Relaxed surfaces of HgP2 (P-3m1)

Miller indices refer to the conventional cell with roughly a = 3.3 Å, c = 7.4 Å. A slab's termination, or an adsorbate's site, needn't be the most stable one. Unless it was free, the lattice is the bulk crystal's, which may come from another functional.

A (0001) slab (2 Hg and 4 P atoms), relaxed in r2SCAN+rVV10 with the first 3 atoms held:
6
Lattice="3.2632 0 0 -1.6316 2.8261 0 0 0 25.9025" pbc="T T F"
Hg 0 0 11.4
P 0 1.884 14.503
P 1.632 0.942 15.73
P 0 1.884 7.06
P 1.632 0.942 8.286
Hg 0 0 18.594

A (0001) slab (4 Hg and 8 P atoms), relaxed in r2SCAN+rVV10:
12
Lattice="3.2632 0 0 0 5.6521 0 0 0 29.0051" pbc="T T F"
Hg 0 0.007 7.178
P 0 1.969 10.15
P 1.632 4.757 10.173
P 1.632 1.01 11.362
P 0 3.831 11.414
Hg 0 0.003 14.497
Hg 1.632 2.823 14.508
P 0 1.816 17.643
P 1.632 4.647 17.591
P 0 3.721 18.832
P 1.632 0.857 18.855
Hg 1.632 2.819 21.827
